Relaxed structures from a DFT study of gaseous Si(NH2)(NMe2)3; name: aminotris(dimethylamino)silane

They can include metastable forms and fragments. An ion may have rearranged or come apart. Learned potentials proposed many of the starting structures.

The neutral form of Si(NH2)(NMe2)3 (6 C, 20 H, 4 N and 1 Si atoms, singlet), relaxed in ωB97X-D3(BJ):
31
pbc="F F F"
Si 0.487 0.117 0.129
N 2.157 0.431 0.409
H 2.695 -0.106 1.07
H 2.517 1.368 0.315
C -0.019 0.504 -2.568
N -0.076 1.024 -1.219
C -0.159 2.469 -1.16
H -0.004 -0.594 -2.552
H -0.907 0.82 -3.148
H 0.878 0.851 -3.12
H -0.201 2.805 -0.113
H -1.07 2.837 -1.67
H 0.71 2.96 -1.645
C 1.381 -2.33 -0.886
N 0.402 -1.58 -0.126
C -0.829 -2.31 0.097
H 2.277 -1.719 -1.058
H 0.986 -2.649 -1.873
H 1.685 -3.247 -0.347
H -1.354 -2.547 -0.849
H -1.513 -1.724 0.727
H -0.632 -3.268 0.614
C -0.105 0.375 2.813
N -0.51 0.606 1.443
C -1.917 0.922 1.311
H 0.98 0.201 2.869
H -0.614 -0.503 3.259
H -0.335 1.25 3.449
H -2.164 1.869 1.83
H -2.564 0.134 1.747
H -2.182 1.032 0.251

The cation of Si(NH2)(NMe2)3 (6 C, 20 H, 4 N and 1 Si atoms, charge +1, doublet), relaxed in ωB97X-D3(BJ):
31
pbc="F F F"
Si 0.626 -0.158 0.284
N 2.068 0.057 1.126
H 2.713 -0.714 1.195
H 2.41 0.879 1.594
C -0.637 0.97 -1.953
N 0.408 1.073 -0.95
C 0.986 2.397 -0.814
H -1.01 -0.058 -2.016
H -1.476 1.651 -1.72
H -0.231 1.266 -2.935
H 1.82 2.386 -0.102
H 0.226 3.128 -0.482
H 1.37 2.733 -1.791
C 0.938 -2.101 -1.633
N 0.366 -1.685 -0.357
C -0.155 -2.781 0.455
H 1.344 -1.236 -2.178
H 0.17 -2.578 -2.267
H 1.759 -2.824 -1.489
H -0.98 -3.295 -0.068
H -0.539 -2.405 1.415
H 0.629 -3.527 0.673
C -0.64 1.401 2.24
N -0.754 0.363 1.232
C -2.115 0.067 0.822
H 0.4 1.514 2.567
H -1.25 1.131 3.118
H -1.014 2.368 1.856
H -2.603 0.962 0.395
H -2.702 -0.245 1.702
H -2.127 -0.741 0.081
